Relaxed structures from a DFT study of the reaction N-AlMe(OiPr)* + NH3 → N-Al(NH2)(OiPr)* + CH4 (co-reactant's ligand exchange; following N-H* + AlMe2(OiPr) → N-AlMe(OiPr)* + CH4; the grafted Al is bonded to one N and one NH2 of the surface) on AlN(10-10), with one NH2 on each top Al and one H on each top N

They can include metastable forms and reference structures, such as a clean host or a free molecule. Learned potentials proposed many of the starting structures, and made any amorphous part.

A slab (Al49C3H44N61O), relaxed in r2SCAN+rVV10 with the first 72 atoms held:
158
Lattice="10.556 0 0 -4.6852 8.7729 0 0 0 32.5" pbc="T T F"
H 1.182 0.505 6
H 3.919 1.971 6
H 6.657 3.428 6
H -1.161 4.895 6
H 1.577 6.352 6
H 4.315 7.818 6
H 2.739 0.37 6.476
H 5.476 1.83 6.475
H 8.215 3.294 6.476
H 0.396 4.754 6.476
H 3.135 6.218 6.476
H 5.872 7.679 6.476
N 1.778 0.233 6.77
N 4.515 1.695 6.77
N 7.253 3.156 6.771
N -0.566 4.62 6.77
N 2.173 6.081 6.771
N 4.91 7.544 6.77
H 8.093 1.277 7.665
H 0.274 2.738 7.665
H 3.012 4.201 7.665
H 5.75 5.662 7.665
H -2.068 7.125 7.665
H 0.67 8.586 7.665
Al 1.391 0.721 8.49
Al 4.128 2.183 8.49
Al 6.866 3.645 8.49
Al -0.952 5.107 8.49
Al 1.786 6.569 8.49
Al 4.524 8.031 8.49
N 8.298 0.921 8.607
N 0.48 2.384 8.607
N 3.218 3.846 8.607
N 5.956 5.308 8.607
N -1.863 6.77 8.607
N 0.875 8.232 8.607
N 3.023 0.95 9.423
N 5.761 2.412 9.423
N -2.057 3.875 9.423
N 0.681 5.337 9.423
N 3.418 6.799 9.423
N -4.4 8.261 9.423
Al 6.633 0.752 9.457
Al 9.371 2.214 9.457
Al 1.553 3.676 9.457
Al 4.29 5.138 9.457
Al 7.028 6.6 9.457
Al -0.79 8.062 9.457
Al 0.003 0.001 11.213
N 6.924 0.212 11.232
Al 2.741 1.463 11.213
N -0.894 1.674 11.232
Al 5.479 2.925 11.213
N 1.843 3.136 11.232
Al -2.339 4.387 11.213
N 4.581 4.598 11.232
Al 0.398 5.849 11.213
N -3.237 6.06 11.232
Al 3.136 7.311 11.213
N -0.499 7.522 11.232
Al 5.278 0.001 12.131
N 1.648 0.213 12.116
Al 8.016 1.463 12.131
N 4.386 1.676 12.116
Al 0.198 2.925 12.131
N 7.124 3.138 12.116
Al 2.936 4.387 12.131
N -0.694 4.6 12.116
Al 5.673 5.849 12.131
N 2.043 6.062 12.116
Al -2.145 7.311 12.131
N 4.781 7.524 12.116
Al 1.372 0.734 13.908
N 8.295 0.942 13.919
Al 4.109 2.193 13.908
N 0.475 2.406 13.917
Al 6.844 3.656 13.907
N 3.213 3.867 13.92
Al -0.971 5.117 13.908
N 5.95 5.33 13.916
Al 1.767 6.579 13.906
N -1.868 6.79 13.918
Al 4.504 8.041 13.91
N 0.871 8.252 13.916
Al 6.647 0.733 14.812
N 3.015 0.945 14.808
Al -1.168 2.194 14.818
N 5.755 2.407 14.805
Al 1.568 3.65 14.821
N -2.065 3.867 14.807
Al 4.309 5.114 14.819
N 0.679 5.329 14.811
Al 7.04 6.58 14.816
N 3.41 6.788 14.812
Al -0.778 8.044 14.811
N -4.404 8.257 14.81
Al 0.004 0.032 16.589
N 6.923 0.204 16.599
Al 2.763 1.493 16.601
N -0.884 1.68 16.606
Al 5.444 2.923 16.596
N 1.836 3.133 16.611
Al 8.186 4.407 16.582
N 4.588 4.601 16.607
Al 0.391 5.868 16.586
N 7.306 6.06 16.601
Al 3.125 7.327 16.589
N -0.495 7.519 16.598
N 1.674 0.196 17.435
N 7.129 3.107 17.419
N -0.702 4.594 17.424
N 4.793 7.523 17.427
Al 5.259 0.032 17.463
Al 8.035 1.435 17.521
N 4.383 1.689 17.483
Al 0.198 2.927 17.54
Al 2.971 4.326 17.526
Al 5.67 5.842 17.543
N 2.066 6.019 17.465
Al -2.136 7.277 17.519
H 1.601 0.459 18.424
H 6.951 3.336 18.403
H -0.842 4.958 18.373
H 1.893 6.343 18.42
H 4.562 7.84 18.377
N 8.256 0.911 19.26
N 0.427 2.696 19.333
N 3.261 3.665 19.257
N 5.748 5.446 19.306
N -1.878 6.752 19.259
N 0.588 8.639 19.311
Al 4.278 1.858 19.423
H -2.527 6.021 19.54
H 9.174 1.098 19.648
H 2.333 3.553 19.677
H 5.832 4.515 19.702
H 0.063 7.849 19.678
H 0.909 1.915 19.76
H 3.779 4.355 19.798
H 1.495 8.657 19.767
H 7.588 1.366 19.876
H -2.01 7.499 19.933
H -0.307 3.001 19.959
H 5.945 6.136 20.015
O 5.738 2.573 20.151
N 2.924 1.096 20.44
H 3.198 0.316 21.024
H 2.404 1.722 21.043
C 6.074 2.744 21.515
H 7.049 3.259 21.541
H 6.981 0.777 21.774
H 4.955 4.595 21.764
H 5.277 0.874 22.245
C 6.228 1.411 22.244
C 5.064 3.624 22.248
H 4.086 3.134 22.266
H 6.529 1.578 23.281
H 5.378 3.792 23.281

A slab (Al49C3H44N61O), relaxed in r2SCAN+rVV10 with the first 72 atoms held:
158
Lattice="10.556 0 0 -4.6852 8.7729 0 0 0 32.5" pbc="T T F"
H 1.182 0.505 6
H 3.92 1.971 6
H 6.657 3.428 6
H -1.161 4.895 6
H 1.577 6.352 6
H 4.315 7.818 6
H 2.739 0.37 6.476
H 5.476 1.83 6.475
H 8.215 3.294 6.476
H 0.396 4.754 6.476
H 3.135 6.218 6.476
H 5.872 7.679 6.476
N 1.778 0.233 6.77
N 4.515 1.695 6.77
N 7.253 3.156 6.77
N -0.566 4.62 6.77
N 2.173 6.081 6.771
N 4.91 7.544 6.77
H 8.093 1.277 7.665
H 0.274 2.738 7.665
H 3.012 4.201 7.665
H 5.75 5.662 7.665
H -2.068 7.125 7.665
H 0.67 8.586 7.665
Al 1.391 0.721 8.49
Al 4.128 2.183 8.49
Al 6.866 3.645 8.49
Al -0.952 5.107 8.49
Al 1.786 6.569 8.49
Al 4.524 8.031 8.49
N 8.298 0.921 8.608
N 0.48 2.384 8.607
N 3.218 3.846 8.607
N 5.956 5.308 8.607
N -1.863 6.77 8.607
N 0.875 8.232 8.607
N 3.023 0.95 9.423
N 5.761 2.412 9.423
N -2.057 3.875 9.423
N 0.681 5.337 9.423
N 3.418 6.799 9.423
N -4.4 8.261 9.423
Al 6.633 0.752 9.457
Al 9.371 2.214 9.457
Al 1.553 3.676 9.457
Al 4.29 5.138 9.457
Al 7.028 6.6 9.457
Al -0.79 8.062 9.457
Al 0.003 0.001 11.213
N 6.924 0.212 11.232
Al 2.741 1.463 11.213
N -0.894 1.674 11.232
Al 5.479 2.925 11.213
N 1.844 3.136 11.232
Al -2.339 4.387 11.213
N 4.581 4.598 11.232
Al 0.398 5.849 11.213
N -3.237 6.06 11.232
Al 3.136 7.311 11.213
N -0.499 7.522 11.232
Al 5.278 0.001 12.131
N 1.648 0.214 12.116
Al 8.016 1.463 12.131
N 4.386 1.676 12.116
Al 0.198 2.925 12.131
N 7.124 3.138 12.116
Al 2.936 4.387 12.131
N -0.694 4.6 12.116
Al 5.673 5.849 12.131
N 2.043 6.062 12.116
Al -2.145 7.311 12.131
N 4.781 7.524 12.116
Al 1.375 0.735 13.91
N 8.293 0.945 13.921
Al 4.108 2.193 13.91
N 0.476 2.405 13.917
Al 6.841 3.654 13.909
N 3.214 3.867 13.921
Al -0.975 5.117 13.906
N 5.952 5.33 13.917
Al 1.765 6.579 13.902
N -1.867 6.793 13.921
Al 4.505 8.044 13.905
N 0.871 8.253 13.918
Al 6.644 0.734 14.818
N 3.019 0.948 14.82
Al -1.169 2.197 14.82
N 5.749 2.406 14.818
Al 1.568 3.647 14.819
N 8.485 3.867 14.806
Al 4.312 5.113 14.818
N 0.675 5.326 14.798
Al -3.515 6.582 14.818
N 3.413 6.787 14.797
Al -0.775 8.048 14.82
N -4.403 8.258 14.802
Al -0.001 0.033 16.576
N 6.919 0.22 16.604
Al 2.77 1.475 16.619
N -0.878 1.687 16.607
Al 5.451 2.909 16.614
N 1.853 3.124 16.611
Al 8.185 4.409 16.582
N 4.591 4.59 16.612
Al 0.381 5.881 16.566
N 7.303 6.063 16.608
Al 3.118 7.341 16.565
N -0.498 7.537 16.608
N 1.661 0.183 17.436
N 7.133 3.111 17.438
N -0.693 4.587 17.394
N 2.055 6.036 17.41
N 4.783 7.526 17.397
Al 8.043 1.436 17.525
Al 0.21 2.933 17.54
Al 2.941 4.381 17.478
Al 5.661 5.859 17.536
Al -2.128 7.272 17.531
Al 0.604 8.77 17.547
N 4.389 1.674 17.559
H -0.886 4.963 18.33
H 1.818 6.404 18.345
H 4.549 7.877 18.337
H 1.55 0.468 18.414
H 6.959 3.328 18.426
N 8.386 0.872 19.235
N 0.995 8.135 19.229
N 0.474 2.722 19.329
N 3.226 3.865 19.269
N 5.71 5.573 19.328
N -1.808 6.775 19.25
Al 4.151 2.174 19.376
H 1.949 8.297 19.533
H 9.282 1.183 19.598
H 2.302 3.79 19.705
H 3.785 4.598 19.711
H -0.893 6.758 19.679
H 1.104 2.059 19.773
H 5.938 4.702 19.789
H -2.486 6.273 19.804
H 7.683 1.119 19.92
H -0.219 3.029 19.997
H 5.784 6.339 19.984
H 0.396 8.348 20.017
H 2.942 0.05 20.071
O 5.688 2.623 20.112
N 3.011 1.05 20.248
H 8.125 2.766 21.104
H 2.771 1.203 21.218
C 5.998 2.6 21.492
H 7.329 4.303 21.463
C 7.362 3.241 21.721
H 6.045 1.55 21.83
H 4.882 4.372 22.027
H 3.953 2.874 22.187
C 4.939 3.321 22.323
H 7.66 3.156 22.769
H 5.183 3.277 23.387

A slab (Al49C3H44N61O), relaxed in r2SCAN+rVV10 with the first 72 atoms held:
158
Lattice="10.556 0 0 -4.6852 8.7729 0 0 0 32.5" pbc="T T F"
H 1.182 0.505 6
H 3.92 1.971 6
H 6.657 3.428 6
H -1.161 4.895 6
H 1.577 6.352 6
H 4.315 7.818 6
H 2.739 0.37 6.476
H 5.476 1.83 6.475
H 8.215 3.294 6.476
H 0.396 4.754 6.476
H 3.135 6.218 6.476
H 5.872 7.679 6.476
N 1.778 0.233 6.77
N 4.515 1.695 6.77
N 7.253 3.156 6.77
N -0.566 4.62 6.77
N 2.173 6.081 6.771
N 4.91 7.544 6.77
H 8.093 1.277 7.665
H 0.274 2.738 7.665
H 3.012 4.201 7.665
H 5.75 5.662 7.665
H -2.068 7.125 7.665
H 0.67 8.586 7.665
Al 1.391 0.721 8.49
Al 4.128 2.183 8.49
Al 6.866 3.645 8.49
Al -0.952 5.107 8.49
Al 1.786 6.569 8.49
Al 4.524 8.031 8.49
N 8.298 0.921 8.608
N 0.48 2.384 8.607
N 3.218 3.846 8.607
N 5.956 5.308 8.607
N -1.863 6.77 8.607
N 0.875 8.232 8.607
N 3.023 0.95 9.423
N 5.761 2.412 9.423
N -2.057 3.875 9.423
N 0.681 5.337 9.423
N 3.418 6.799 9.423
N -4.4 8.261 9.423
Al 6.633 0.752 9.457
Al 9.371 2.214 9.457
Al 1.553 3.676 9.457
Al 4.29 5.138 9.457
Al 7.028 6.6 9.457
Al -0.79 8.062 9.457
Al 0.003 0.001 11.213
N 6.924 0.212 11.232
Al 2.741 1.463 11.213
N -0.894 1.674 11.232
Al 5.479 2.925 11.213
N 1.844 3.136 11.232
Al -2.339 4.387 11.213
N 4.581 4.598 11.232
Al 0.398 5.849 11.213
N -3.237 6.06 11.232
Al 3.136 7.311 11.213
N -0.499 7.522 11.232
Al 5.278 0.001 12.131
N 1.648 0.214 12.116
Al 8.016 1.463 12.131
N 4.386 1.676 12.116
Al 0.198 2.925 12.131
N 7.124 3.138 12.116
Al 2.936 4.387 12.131
N -0.694 4.6 12.116
Al 5.673 5.849 12.131
N 2.043 6.062 12.116
Al -2.145 7.311 12.131
N 4.781 7.524 12.116
Al 1.371 0.734 13.903
N 8.293 0.942 13.924
Al 4.111 2.184 13.914
N 0.468 2.405 13.916
Al 6.847 3.657 13.904
N 3.213 3.862 13.919
Al -0.967 5.12 13.909
N 5.956 5.335 13.917
Al 1.762 6.582 13.905
N -1.861 6.792 13.922
Al 4.499 8.042 13.906
N 0.87 8.255 13.922
Al 6.64 0.736 14.829
N 3.002 0.938 14.796
Al -1.173 2.195 14.819
N 5.766 2.415 14.795
Al 1.564 3.647 14.813
N -2.064 3.87 14.809
Al 4.31 5.111 14.801
N 0.68 5.33 14.815
Al -3.506 6.585 14.809
N 3.409 6.784 14.806
Al -0.773 8.05 14.835
N -4.406 8.254 14.804
Al -0.009 0.037 16.569
N 6.921 0.208 16.618
Al 2.789 1.481 16.605
N -0.887 1.687 16.618
Al 5.436 2.883 16.602
N 1.832 3.123 16.598
Al -2.351 4.406 16.581
N 4.6 4.597 16.595
Al 0.389 5.881 16.594
N 7.316 6.064 16.613
Al 3.102 7.335 16.576
N -0.494 7.524 16.626
N 1.649 0.191 17.434
N 4.379 1.683 17.431
N 7.136 3.116 17.436
N -0.689 4.588 17.429
Al 5.661 5.862 17.444
N 2.072 6.01 17.447
N 4.782 7.516 17.408
Al 8.032 1.423 17.533
Al 0.209 2.929 17.537
Al 2.961 4.332 17.457
Al -2.122 7.289 17.541
Al 5.243 0.078 17.571
H 4.556 7.928 18.328
H 1.536 0.482 18.404
H 6.982 3.328 18.422
H -0.911 4.979 18.357
H 1.963 6.289 18.428
H 3.798 2.924 19.077
N 8.373 0.866 19.251
N 0.493 2.723 19.346
N 3.315 3.821 19.255
N 5.775 5.585 19.342
N -1.813 6.72 19.258
N 0.794 8.376 19.323
H 2.387 3.546 19.617
H 6.585 5.031 19.617
H -0.944 7.137 19.6
H 5.991 6.506 19.725
H 7.536 0.669 19.79
H 9.004 1.43 19.804
H 0.716 1.864 19.832
H 1.454 7.739 19.752
H 5.113 0.22 20.035
H -0.085 3.271 19.972
H -2.47 6.741 20.024
Al 4.249 4.995 20.404
H 5.78 2.68 20.489
H 3.617 7.401 20.478
N 3.243 6.478 20.669
H 7.599 4.087 21.449
H 2.66 6.556 21.491
C 5.732 2.978 21.559
O 4.928 4.123 21.726
H 7.793 2.39 21.918
H 4.119 1.598 21.956
C 7.153 3.269 22.024
H 5.734 0.91 22.231
C 5.124 1.813 22.325
H 7.139 3.571 23.074
H 5.048 2.074 23.383
